Relaxed point defects in Al17O21N3 (P1)

Each is one defect in a periodic cell, named by the atoms that it adds and removes. Nearby atoms may have rearranged, and its site needn't be the most stable one. Unless it was free, the lattice is the bulk crystal's, which may come from another functional.

Mn in place of one Al atom (Al33MnN6O42, charge +4, atomic moments summing to 3.4 μB), relaxed in r2SCAN:
82
Lattice="2.8381 -3.8657 -8.3717 5.5998 -7.9232 0.0009 -5.7124 -7.9225 -0.0019" pbc="T T T"
O 2.794 -13.727 -8.272
Al -2.843 -11.8 -8.317
Al 2.77 -11.782 -8.34
O 2.874 -9.839 -8.335
O 5.591 -13.674 -8.206
O -0.045 -13.628 -8.202
O 2.862 -5.833 -8.232
Al -1.397 -13.899 -7.019
Al 1.338 -13.865 -7.022
Al 4.215 -13.869 -7.021
Al -0.033 -10.87 -6.962
Al 5.647 -10.901 -6.956
Al 1.379 -5.95 -7.031
Al 2.763 -16.712 -6.92
O 1.358 -15.685 -6.908
O 4.17 -15.685 -6.868
O -1.569 -11.876 -6.908
O 4.099 -11.879 -6.926
O 7.169 -11.9 -6.915
Al 2.852 -8.795 -6.867
O 1.498 -11.868 -6.849
O 1.422 -7.773 -6.787
O 4.27 -7.785 -6.759
Al 0.039 -15.826 -5.667
O -0.062 -13.864 -5.652
Al -0.06 -7.888 -5.739
O 2.821 -13.736 -5.647
O 0.003 -5.952 -5.645
O 2.867 -5.816 -5.625
Al 2.849 -11.888 -5.505
O -2.781 -9.894 -5.483
O 0.014 -9.764 -5.471
O 5.579 -9.817 -5.492
Al 2.825 -3.904 -5.48
O 2.824 -9.931 -5.415
N 1.245 -15.88 -4.167
Al 2.74 -14.824 -4.161
O -1.499 -11.744 -4.183
Al -1.432 -9.841 -4.151
O -1.273 -7.922 -4.188
Al -0.082 -12.869 -4.137
N 1.419 -11.804 -4.148
O 4.147 -11.778 -4.146
Al 1.396 -9.917 -4.14
Al 4.235 -9.875 -4.127
Al -4.249 -9.841 -4.145
O 4.278 -7.935 -4.096
N 1.484 -7.846 -4.101
Mn 2.803 -6.892 -4.137
Al 0.086 -4.893 -4.116
N 1.538 -3.807 -4.124
O 0.002 -9.744 -2.88
Al 0.015 -15.747 -2.776
O -2.799 -9.877 -2.812
O 2.803 -9.945 -2.826
O 5.56 -9.772 -2.788
O 2.778 -13.753 -2.656
Al -2.941 -11.764 -2.652
Al -0.113 -7.824 -2.677
O 0.043 -5.969 -2.652
O 2.854 -5.849 -2.653
O -0.07 -13.892 -2.646
Al 2.86 -11.852 -2.633
O 1.351 -11.913 -1.578
O -1.475 -11.924 -1.527
Al -0.077 -10.875 -1.419
O 1.283 -7.84 -1.354
O -1.385 -4.049 -1.449
O 1.45 -4.033 -1.39
Al 0.024 -3.01 -1.365
Al 1.393 -13.761 -1.282
Al -1.453 -13.733 -1.305
Al 2.76 -8.89 -1.324
Al -2.83 -8.818 -1.317
N 4.294 -7.871 -1.311
O -4.381 -7.823 -1.32
N -1.348 -7.795 -1.318
Al 1.428 -5.853 -1.256
Al -1.467 -5.892 -1.229
O 2.88 -6.147 -0.11
O -0.054 -13.891 -0.027
O -2.888 -5.997 -0.021

Mn in place of one Al atom (Al33MnN6O42, charge +2, atomic moments summing to 3.6 μB), loosely relaxed in r2SCAN:
82
Lattice="2.8381 -3.8657 -8.3717 5.5998 -7.9232 0.0009 -5.7124 -7.9225 -0.0019" pbc="T T T"
O 2.826 -17.753 -8.353
O 2.815 -13.742 -8.255
Al 2.818 -11.803 -8.328
O 2.868 -5.819 -8.261
O -0.045 -13.655 -8.194
O 5.612 -13.622 -8.204
Al 1.351 -13.873 -7.005
Al 4.249 -13.88 -6.996
Al -0.016 -10.9 -6.955
Al 5.632 -10.877 -6.971
Al 4.297 -5.961 -6.993
Al 1.402 -5.938 -7.026
Al 2.808 -16.698 -6.886
O 1.382 -15.684 -6.853
O -1.563 -11.876 -6.927
O 1.516 -11.884 -6.927
O 4.092 -11.875 -6.922
O 7.166 -11.872 -6.914
Al 2.86 -8.779 -6.893
O 1.437 -7.758 -6.877
O 4.236 -15.692 -6.778
O 4.283 -7.77 -6.798
Al 0.006 -15.811 -5.616
O -0.049 -13.835 -5.645
O 2.817 -13.73 -5.64
Al 0.078 -7.89 -5.632
O 0.017 -5.914 -5.644
O 2.873 -5.803 -5.649
Al 2.78 -11.858 -5.487
Al -2.865 -11.849 -5.53
O -2.798 -9.916 -5.458
O 2.861 -9.921 -5.477
O -0.065 -9.819 -5.499
O 5.616 -9.836 -5.494
Al 2.717 -14.826 -4.152
O -1.52 -11.764 -4.157
O 4.153 -11.768 -4.173
Al -4.273 -9.819 -4.156
N 1.306 -7.96 -4.161
O 4.298 -7.954 -4.176
Al 2.796 -6.929 -4.192
N 1.234 -15.871 -4.134
Al 0.02 -12.82 -4.113
N 1.468 -11.733 -4.135
Al -1.43 -9.827 -4.147
Al 1.407 -9.845 -4.143
Al 4.222 -9.849 -4.145
O -1.36 -7.937 -4.116
Al 0.038 -4.895 -4.126
N 1.549 -3.834 -4.139
O 5.608 -9.83 -2.855
Al -0.082 -15.763 -2.768
O -2.842 -9.918 -2.807
O 2.835 -9.912 -2.808
O -0.093 -9.781 -2.796
Al 0.045 -7.814 -2.809
O 2.791 -13.756 -2.653
Al 2.73 -11.812 -2.66
O 2.806 -5.84 -2.661
Mn 2.782 -3.926 -2.709
O -0.038 -13.866 -2.645
O 0.012 -5.948 -2.644
O -1.452 -11.981 -1.451
O -1.42 -4.011 -1.501
O 1.384 -11.948 -1.404
Al -0.044 -10.933 -1.378
N 4.347 -7.808 -1.381
O 1.411 -4.013 -1.442
Al -0.032 -2.962 -1.404
Al -1.499 -13.834 -1.257
Al 1.389 -13.78 -1.292
Al -2.885 -8.867 -1.307
Al 2.853 -8.817 -1.335
O -4.353 -7.831 -1.325
N -1.352 -7.85 -1.319
O 1.28 -7.826 -1.33
Al -1.423 -5.823 -1.328
Al 1.444 -5.862 -1.249
O -2.782 -6.13 -0.096
Al 5.593 -7.921 -0.003
O 0.005 -5.966 -0.012
O 2.79 -6.031 -0.042

Mn in place of one Al atom (Al33MnN6O42, atomic moments summing to 3.9 μB), loosely relaxed in r2SCAN:
82
Lattice="2.8381 -3.8657 -8.3717 5.5998 -7.9232 0.0009 -5.7124 -7.9225 -0.0019" pbc="T T T"
O 2.801 -17.753 -8.356
O 2.81 -13.748 -8.259
O 2.841 -9.843 -8.345
O 2.854 -5.819 -8.251
O -0.037 -13.633 -8.223
O 5.624 -13.625 -8.198
Al -1.408 -13.876 -7.016
Al 1.348 -13.863 -7.021
Al 4.247 -13.869 -7.003
O -1.567 -11.884 -6.95
Al -0.027 -10.882 -6.975
Al 5.626 -10.886 -6.966
Al 1.408 -5.931 -7.003
Al 2.81 -16.692 -6.897
O 1.381 -15.679 -6.857
O 1.505 -11.884 -6.93
O 4.085 -11.884 -6.928
O 7.166 -11.875 -6.906
Al 2.865 -8.775 -6.893
O 1.443 -7.749 -6.856
O 4.235 -15.678 -6.796
O 4.287 -7.761 -6.783
O -0.041 -13.836 -5.664
Al 0.007 -15.809 -5.612
O 2.821 -13.736 -5.649
Al 0.068 -7.889 -5.612
O 0.021 -5.905 -5.644
O 2.877 -5.81 -5.637
Al -2.85 -11.855 -5.5
Al 2.778 -11.86 -5.493
O -2.795 -9.91 -5.483
O 2.872 -9.915 -5.474
O -0.045 -9.81 -5.52
O 5.616 -9.828 -5.497
O -1.436 -11.744 -4.263
Al 2.726 -14.835 -4.151
O 4.176 -11.767 -4.187
Al -1.42 -9.843 -4.157
O 4.298 -7.961 -4.166
O -1.35 -7.936 -4.182
Al 2.781 -6.935 -4.154
N 1.227 -15.863 -4.146
Al 0.036 -12.801 -4.135
N 1.508 -11.748 -4.144
Al 1.399 -9.86 -4.137
Al 4.232 -9.86 -4.139
Al -4.246 -9.818 -4.13
N 1.293 -7.973 -4.141
Al 0.067 -4.887 -4.107
N 1.554 -3.815 -4.135
O -2.807 -9.807 -2.851
Al -0.07 -15.764 -2.762
O 2.848 -9.92 -2.8
O -0.058 -9.836 -2.844
O 5.606 -9.835 -2.837
Al -0.011 -7.85 -2.762
O -0.046 -13.862 -2.66
O 2.761 -13.765 -2.654
Al 2.714 -11.83 -2.659
O 0.017 -5.95 -2.653
Mn 2.78 -3.893 -2.656
O 2.809 -5.933 -2.632
O -1.46 -4.048 -1.496
O -1.449 -11.987 -1.43
O 1.361 -11.938 -1.408
Al -0.06 -10.924 -1.394
N -1.297 -7.81 -1.38
N 4.363 -7.828 -1.37
Al -0.063 -3.001 -1.382
Al 1.375 -13.766 -1.273
Al -2.8 -8.794 -1.338
Al 2.855 -8.815 -1.332
O -4.342 -7.819 -1.326
O 1.31 -7.842 -1.313
Al -1.467 -5.908 -1.286
Al 1.425 -5.86 -1.261
Al 4.186 -5.927 -1.284
O 1.315 -4.047 -1.326
Al -5.708 -7.922 -0.002
Al -0.062 -7.926 -0.002
O -2.864 -6.036 -0.044
O 2.792 -6.043 -0.034

Mn in place of one Al atom (Al33MnN6O42, charge -2, atomic moments summing to 3.9 μB), loosely relaxed in r2SCAN:
82
Lattice="2.8381 -3.8657 -8.3717 5.5998 -7.9232 0.0009 -5.7124 -7.9225 -0.0019" pbc="T T T"
O 2.796 -17.726 -8.365
Al 2.784 -11.782 -8.359
O 2.81 -13.756 -8.25
O 5.622 -13.622 -8.253
O 5.623 -9.888 -8.334
O 2.85 -9.821 -8.303
O 2.853 -5.802 -8.33
O -0.035 -13.622 -8.207
Al 1.341 -13.864 -6.997
Al 4.254 -13.884 -7.036
O -1.559 -11.835 -6.988
O 7.155 -11.841 -6.959
Al -0.022 -10.888 -6.995
Al 1.417 -5.931 -7.045
Al 4.285 -5.945 -7.032
Al 2.789 -16.697 -6.884
O 1.514 -11.888 -6.925
O 4.08 -11.899 -6.935
Al 5.619 -10.905 -6.939
O 1.429 -7.762 -6.873
O 1.366 -15.678 -6.842
O 4.22 -15.699 -6.813
Al 2.868 -8.756 -6.823
O 4.295 -7.754 -6.81
O 2.882 -5.703 -5.87
O -0.046 -13.827 -5.66
O 2.81 -13.75 -5.654
O -0.023 -5.932 -5.745
Al -0.028 -15.821 -5.573
Al 0.054 -7.911 -5.62
Al 2.819 -11.884 -5.466
O -2.781 -9.899 -5.479
O -0.086 -9.864 -5.533
O 2.879 -9.95 -5.466
O 5.639 -9.847 -5.506
Al 2.837 -3.92 -5.509
O -1.476 -11.768 -4.199
O 4.208 -11.811 -4.174
O 4.417 -8.062 -4.195
O -1.406 -7.958 -4.157
N 1.265 -15.877 -4.131
Al 2.725 -14.826 -4.146
Al 0.01 -12.808 -4.128
N 1.51 -11.783 -4.141
Al -1.426 -9.865 -4.141
Al 1.388 -9.904 -4.125
Al 4.261 -9.884 -4.14
Al -4.253 -9.835 -4.125
N 1.152 -8.108 -4.137
Mn 2.501 -6.72 -4.138
Al 0.359 -5.085 -4.123
N 1.603 -3.758 -4.125
Al -0.107 -15.761 -2.802
O -2.798 -9.905 -2.782
O -0.086 -9.885 -2.818
O 2.855 -9.943 -2.8
O 5.621 -9.841 -2.824
O -0.035 -13.852 -2.654
Al 2.758 -11.843 -2.672
Al -0.027 -7.859 -2.745
O 2.768 -13.768 -2.644
Al 2.766 -3.877 -2.598
O -0.016 -5.949 -2.543
O 2.806 -5.705 -2.433
O -1.452 -4.044 -1.462
O -1.473 -11.927 -1.435
O 1.377 -11.939 -1.412
Al -0.055 -10.938 -1.379
Al 2.859 -8.786 -1.38
N -1.306 -7.822 -1.351
N 4.352 -7.781 -1.385
Al -0.048 -3.008 -1.415
Al 1.375 -13.767 -1.288
Al -2.809 -8.807 -1.333
O -4.34 -7.809 -1.331
O 1.311 -7.829 -1.298
Al -1.453 -5.903 -1.274
O 1.391 -3.964 -1.346
Al 4.17 -5.879 -1.245
Al 1.436 -5.799 -1.201
O -2.859 -6.027 -0.053
Al 5.593 -7.917 -0.021

Mn in place of one Al atom (Al33MnN6O42, charge -1, atomic moments summing to 4.6 μB), loosely relaxed in r2SCAN:
82
Lattice="2.8381 -3.8657 -8.3717 5.5998 -7.9232 0.0009 -5.7124 -7.9225 -0.0019" pbc="T T T"
O 2.801 -17.731 -8.361
Al 2.781 -11.785 -8.369
O 5.625 -9.887 -8.354
O 2.846 -9.817 -8.337
O 2.855 -5.806 -8.311
O 2.81 -13.748 -8.247
O -0.034 -13.625 -8.208
O 5.62 -13.616 -8.214
Al 1.342 -13.865 -7.005
Al 4.253 -13.869 -7.002
O -1.56 -11.846 -6.974
O 7.156 -11.845 -6.954
Al -0.028 -10.879 -6.992
Al 5.622 -10.896 -6.955
Al 1.42 -5.927 -7.026
Al 4.289 -5.943 -7.023
Al 2.803 -16.698 -6.88
O 1.508 -11.879 -6.929
O 4.079 -11.89 -6.924
Al 2.862 -8.759 -6.854
O 1.426 -7.754 -6.867
O 1.38 -15.679 -6.848
O 4.226 -15.681 -6.792
O 4.292 -7.756 -6.79
O 2.869 -5.723 -5.827
O -0.043 -13.834 -5.654
O 0.012 -5.913 -5.656
Al 0.005 -15.83 -5.589
O 2.816 -13.737 -5.644
Al 0.056 -7.906 -5.609
Al 2.775 -11.863 -5.485
O -2.793 -9.917 -5.473
O 2.871 -9.929 -5.467
O 5.632 -9.857 -5.501
O -0.081 -9.849 -5.524
Al 2.831 -3.93 -5.51
O -1.493 -11.775 -4.192
O 4.174 -11.785 -4.183
O 4.437 -8.061 -4.184
O -1.396 -7.964 -4.161
N 1.27 -15.9 -4.133
Al 2.724 -14.836 -4.146
Al 0.011 -12.802 -4.124
N 1.497 -11.76 -4.139
Al -4.255 -9.87 -4.128
Al -1.433 -9.87 -4.139
Al 1.38 -9.876 -4.125
Al 4.249 -9.877 -4.138
N 1.187 -8.047 -4.137
Mn 2.776 -6.889 -4.141
Al 0.105 -4.897 -4.116
N 1.571 -3.839 -4.133
Al -0.064 -15.775 -2.777
O -2.813 -9.925 -2.792
O -0.082 -9.865 -2.823
O 2.85 -9.929 -2.796
O 5.62 -9.86 -2.832
Al -0.025 -7.855 -2.757
O -0.033 -13.861 -2.656
O 2.766 -13.759 -2.654
Al 2.722 -11.829 -2.657
O 0.012 -5.943 -2.638
Al 2.765 -3.897 -2.611
O 2.801 -5.734 -2.477
O -1.477 -11.937 -1.452
O -1.442 -4.048 -1.493
O 1.367 -11.935 -1.403
Al -0.065 -10.931 -1.378
Al 2.856 -8.793 -1.352
N -1.304 -7.813 -1.369
N 4.356 -7.792 -1.389
O 1.392 -3.98 -1.361
Al -0.04 -3.005 -1.397
Al 1.374 -13.765 -1.281
Al -2.804 -8.814 -1.338
O -4.336 -7.816 -1.328
O 1.31 -7.822 -1.305
Al -1.46 -5.904 -1.29
Al 4.174 -5.884 -1.254
Al 1.44 -5.812 -1.225
O -2.858 -6.024 -0.054
Al 5.595 -7.915 -0.013

Mn in place of one Al atom (Al33MnN6O42, charge +1, atomic moments summing to 2.9 μB), loosely relaxed in r2SCAN:
82
Lattice="2.8381 -3.8657 -8.3717 5.5998 -7.9232 0.0009 -5.7124 -7.9225 -0.0019" pbc="T T T"
O 2.801 -17.746 -8.361
Al -2.872 -11.787 -8.372
O 2.856 -9.82 -8.358
O 2.807 -13.748 -8.256
O 2.863 -5.83 -8.256
O -0.036 -13.629 -8.201
O 5.62 -13.621 -8.205
Al -1.408 -13.864 -7.001
Al 1.352 -13.861 -7.02
Al 4.245 -13.878 -7.006
Al -0.033 -10.881 -6.977
Al 5.623 -10.908 -6.988
Al 1.406 -5.935 -7.01
Al 2.818 -16.698 -6.893
O 1.39 -15.681 -6.859
O -1.572 -11.883 -6.931
O 1.507 -11.873 -6.929
O 4.077 -11.882 -6.922
O 7.166 -11.878 -6.925
Al 2.869 -8.752 -6.91
O 1.438 -7.752 -6.858
O 4.237 -15.683 -6.793
O 4.296 -7.756 -6.773
Al 0.032 -15.792 -5.625
O -0.038 -13.834 -5.643
O 2.82 -13.742 -5.639
Al 0.061 -7.89 -5.612
O 0.015 -5.91 -5.647
O 2.874 -5.814 -5.638
Al 2.757 -11.88 -5.503
O -2.791 -9.91 -5.475
O 2.867 -9.911 -5.478
O -0.051 -9.821 -5.507
O 5.595 -9.82 -5.504
Al 2.836 -3.936 -5.489
O -1.489 -11.76 -4.185
O 4.172 -11.764 -4.193
O -1.361 -7.955 -4.167
O 4.288 -7.958 -4.156
N 1.227 -15.895 -4.137
Al 2.724 -14.845 -4.146
Al 0.024 -12.787 -4.119
N 1.509 -11.74 -4.138
Al -4.223 -9.854 -4.133
Al -1.429 -9.856 -4.139
Al 1.364 -9.861 -4.134
Mn 4.229 -9.855 -4.14
N 1.293 -7.974 -4.136
Al 2.75 -6.896 -4.144
Al 0.109 -4.89 -4.119
N 1.556 -3.815 -4.139
O -2.813 -9.916 -2.796
O 2.857 -9.917 -2.801
O -0.056 -9.833 -2.836
O 5.595 -9.838 -2.836
Al -0.015 -7.846 -2.759
Al -0.043 -15.743 -2.745
O -0.033 -13.86 -2.658
O 2.761 -13.764 -2.655
O 0.022 -5.944 -2.656
Al 2.702 -11.848 -2.642
O 2.819 -5.837 -2.65
Al 2.78 -3.902 -2.649
O -1.49 -11.968 -1.492
O -1.439 -4.047 -1.508
O 1.354 -11.929 -1.403
Al -0.085 -10.93 -1.389
N -1.298 -7.812 -1.379
N 4.369 -7.81 -1.384
O 1.414 -4.014 -1.402
Al -0.026 -3.03 -1.368
Al -1.518 -13.823 -1.284
Al 1.379 -13.761 -1.26
Al -2.794 -8.816 -1.327
Al 2.863 -8.789 -1.314
O -4.336 -7.83 -1.32
O 1.319 -7.826 -1.318
Al -1.466 -5.913 -1.289
Al 1.436 -5.844 -1.269
Al -0.059 -7.925 -0.006
O -2.86 -6.031 -0.043
O 2.796 -6.036 -0.035

Mn in place of one Al atom (Al33MnN6O42, charge +3, atomic moments summing to 1.2 μB), loosely relaxed in r2SCAN:
82
Lattice="2.8381 -3.8657 -8.3717 5.5998 -7.9232 0.0009 -5.7124 -7.9225 -0.0019" pbc="T T T"
O 2.792 -13.728 -8.277
Al -2.848 -11.807 -8.32
Al 2.753 -11.784 -8.347
O 2.86 -9.825 -8.349
O 5.588 -13.66 -8.198
O -0.055 -13.638 -8.211
O 2.854 -5.838 -8.237
Al -1.397 -13.9 -7.015
Al 1.338 -13.864 -7.032
Al 4.206 -13.865 -7.017
Al -0.024 -10.891 -6.951
Al 5.629 -10.91 -6.951
Al 1.374 -5.947 -7.025
Al 2.763 -16.713 -6.916
O 1.355 -15.689 -6.91
O 4.169 -15.688 -6.857
O -1.573 -11.887 -6.908
O 1.5 -11.882 -6.912
O 4.081 -11.879 -6.93
O 7.167 -11.898 -6.917
Al 2.85 -8.793 -6.87
O 1.417 -7.771 -6.796
O 4.27 -7.783 -6.761
Al 0.039 -15.824 -5.662
O -0.054 -13.866 -5.654
O 2.817 -13.756 -5.662
Al -0.06 -7.895 -5.739
O 0.006 -5.958 -5.643
O 2.862 -5.815 -5.636
Al 2.776 -11.897 -5.491
O -2.776 -9.898 -5.481
O 0.008 -9.766 -5.474
O 5.582 -9.814 -5.496
Al 2.833 -3.909 -5.474
O 2.83 -9.907 -5.428
N 1.251 -15.879 -4.167
Al 2.739 -14.817 -4.156
O 4.16 -11.775 -4.177
O -1.484 -11.745 -4.181
O -1.269 -7.925 -4.188
Al 0.004 -12.825 -4.137
N 1.499 -11.817 -4.138
Al 1.395 -9.991 -4.146
Al 4.222 -9.893 -4.128
Al -4.256 -9.845 -4.143
Al -1.427 -9.845 -4.146
O 4.283 -7.937 -4.089
N 1.494 -7.841 -4.108
Mn 2.805 -6.891 -4.137
Al 0.076 -4.879 -4.122
N 1.543 -3.807 -4.129
O 0.004 -9.755 -2.874
Al 0.02 -15.736 -2.782
O -2.8 -9.88 -2.813
O 2.802 -9.923 -2.82
O 5.561 -9.768 -2.79
Al 2.726 -11.864 -2.65
Al -2.944 -11.769 -2.653
Al -0.115 -7.832 -2.679
O 0.046 -5.974 -2.669
O -0.063 -13.883 -2.642
O 2.757 -13.781 -2.632
O 2.846 -5.838 -2.648
O -1.485 -11.926 -1.522
O -1.426 -4.052 -1.489
O 1.347 -11.933 -1.417
Al -0.064 -10.902 -1.404
O 1.279 -7.836 -1.357
O 1.428 -4.031 -1.395
Al -0.013 -3.022 -1.38
Al -1.459 -13.741 -1.313
Al 2.752 -8.892 -1.326
Al -2.829 -8.817 -1.319
N 4.28 -7.858 -1.309
O -4.389 -7.834 -1.315
N -1.349 -7.796 -1.336
Al 1.416 -5.853 -1.264
Al 1.383 -13.75 -1.245
Al -1.492 -5.893 -1.244
O 2.868 -6.148 -0.107
O -0.072 -13.91 -0.01
O -2.886 -6.023 -0.004

Mn in place of one Al atom (Al33MnN6O42, charge -4, atomic moments summing to 4 μB), loosely relaxed in r2SCAN:
82
Lattice="2.8381 -3.8657 -8.3717 5.5998 -7.9232 0.0009 -5.7124 -7.9225 -0.0019" pbc="T T T"
Al -2.861 -11.78 -8.361
O 5.664 -9.995 -8.351
O 2.826 -17.745 -8.331
O 2.814 -13.744 -8.313
O 5.631 -13.654 -8.276
O 2.786 -10 -8.282
O -0.024 -13.633 -8.221
O 2.87 -5.804 -8.247
Al 1.419 -5.969 -7.081
Al 1.358 -13.873 -7.048
Al 4.261 -13.885 -7.037
Al -1.404 -13.844 -6.998
O -1.55 -11.897 -6.97
O 1.497 -11.896 -6.96
Al -0.018 -10.912 -6.992
Al 2.944 -8.75 -7.018
Al 2.784 -16.708 -6.855
O 1.367 -15.69 -6.883
O 4.117 -11.904 -6.925
O 7.182 -11.9 -6.929
Al 5.655 -10.917 -6.879
O 1.481 -7.786 -6.928
O 4.22 -15.711 -6.844
O 4.317 -7.711 -6.703
O 2.751 -13.715 -5.833
O 0.093 -5.983 -5.822
O -0.022 -13.81 -5.669
Al 0.083 -7.903 -5.653
Al 0.067 -15.751 -5.572
O 0.003 -9.846 -5.56
O 2.877 -5.816 -5.631
Al 2.79 -11.854 -5.515
O -2.836 -9.979 -5.503
O 2.856 -9.847 -5.53
O 5.608 -9.733 -5.518
Al 2.728 -3.99 -5.369
O -1.427 -11.783 -4.324
O -1.284 -8.13 -4.274
N 1.511 -11.746 -4.163
O 4.099 -11.561 -4.219
Al -1.411 -9.944 -4.186
Al 1.409 -9.848 -4.175
Al 4.2 -9.752 -4.179
N 1.298 -7.958 -4.164
O 4.304 -7.865 -4.151
N 1.313 -3.862 -4.165
N 1.333 -15.783 -4.142
Al 3.074 -14.618 -4.132
Al 0.038 -12.795 -4.139
Al -4.274 -9.831 -4.099
Al 2.755 -6.876 -4.119
Al -0.272 -5.079 -4.086
O -0.027 -9.872 -2.876
O -2.741 -9.77 -2.943
O 5.528 -9.708 -2.894
Al -0.015 -15.719 -2.767
O 2.813 -9.861 -2.828
Al -0.05 -7.851 -2.815
Al 2.763 -11.808 -2.687
O -0.046 -13.825 -2.647
O 2.8 -5.976 -2.565
O 2.669 -13.706 -2.491
O 0.134 -6.006 -2.471
Mn 2.422 -3.699 -2.304
O -1.368 -3.999 -1.566
Al 0.133 -2.984 -1.456
O -1.4 -11.991 -1.36
O 1.399 -11.874 -1.395
Al -0.057 -10.929 -1.423
Al -2.864 -8.854 -1.405
Al 2.888 -8.8 -1.357
N -1.344 -7.851 -1.422
N 4.391 -7.798 -1.367
Al -1.534 -13.809 -1.309
O 1.308 -7.918 -1.296
O -4.34 -7.79 -1.301
Al -1.443 -5.905 -1.304
Al 1.386 -13.707 -1.215
Al 1.457 -5.981 -1.201
O 1.173 -4.269 -0.837
Al -0.099 -7.974 -0.038
O -2.839 -6.008 -0.006

Mn in place of one Al atom (Al33MnN6O42, charge -3, atomic moments summing to 3.4 μB), loosely relaxed in r2SCAN:
82
Lattice="2.8381 -3.8657 -8.3717 5.5998 -7.9232 0.0009 -5.7124 -7.9225 -0.0019" pbc="T T T"
O 2.835 -17.805 -8.361
Al -2.835 -11.801 -8.372
O 2.807 -9.935 -8.328
O 2.816 -13.737 -8.226
O 5.62 -13.635 -8.214
O 2.86 -5.813 -8.213
O -0.035 -13.499 -8.015
Al 2.796 -16.695 -6.958
Al 1.356 -13.853 -6.953
Al 4.249 -13.866 -7.009
Al -0.04 -10.923 -7.016
Al 2.889 -8.767 -6.965
Al 1.415 -5.922 -7.021
O 1.373 -15.667 -6.854
Al -1.426 -13.833 -6.942
O -1.596 -11.872 -6.922
O 1.529 -11.866 -6.899
O 4.097 -11.909 -6.913
O 7.166 -11.905 -6.931
Al 5.643 -10.92 -6.932
O 1.454 -7.746 -6.881
O 4.226 -15.675 -6.84
O 4.278 -7.724 -6.758
O 0.017 -5.917 -5.666
Al -0.01 -15.793 -5.606
O -0.043 -13.841 -5.586
O 2.816 -13.744 -5.631
O -2.792 -9.911 -5.584
O -0.026 -9.801 -5.575
Al 0.07 -7.881 -5.641
O 2.863 -5.807 -5.612
Al 2.782 -11.854 -5.492
O 2.868 -9.898 -5.501
O 5.565 -9.781 -5.547
Al 2.818 -3.932 -5.409
O -1.395 -11.729 -4.317
O -1.311 -7.895 -4.257
N 1.204 -15.856 -4.179
O 4.147 -11.765 -4.204
Al -1.413 -9.878 -4.247
Al 1.398 -9.856 -4.158
Al 4.217 -9.839 -4.176
N 1.285 -7.973 -4.166
O 4.276 -7.944 -4.171
N 1.471 -3.773 -4.178
Al 2.726 -14.872 -4.134
Al 0.022 -12.776 -4.101
N 1.516 -11.742 -4.145
Al -4.247 -9.84 -4.14
Al 2.766 -6.922 -4.131
Al 0.079 -4.859 -4.113
O -2.758 -9.617 -3.129
O -0.039 -9.83 -2.904
O 5.535 -9.794 -2.912
Al -0.045 -15.791 -2.764
O 2.832 -9.904 -2.823
Al -0.052 -7.878 -2.79
O -0.019 -13.894 -2.675
O 2.772 -13.751 -2.665
O 0.008 -5.978 -2.678
Al 2.733 -11.808 -2.649
O 2.798 -6.023 -2.609
Mn -3.007 -11.321 -2.061
O -1.386 -4.005 -1.541
O 1.341 -11.901 -1.434
Al -0.175 -10.897 -1.404
Al -2.791 -9.011 -1.361
N 4.391 -7.867 -1.37
N -1.333 -7.827 -1.398
Al 0.14 -2.949 -1.424
Al 1.372 -13.764 -1.286
O -1.323 -12.16 -1.311
Al 2.869 -8.829 -1.344
O 1.294 -7.893 -1.324
O -4.311 -7.81 -1.333
Al 1.469 -5.951 -1.312
Al 4.165 -5.98 -1.333
Al -1.446 -5.905 -1.305
O 1.223 -4.246 -1.064
O -2.851 -6.016 -0.055
Al -0.101 -7.953 -0.018
O 2.799 -6.147 -0.028
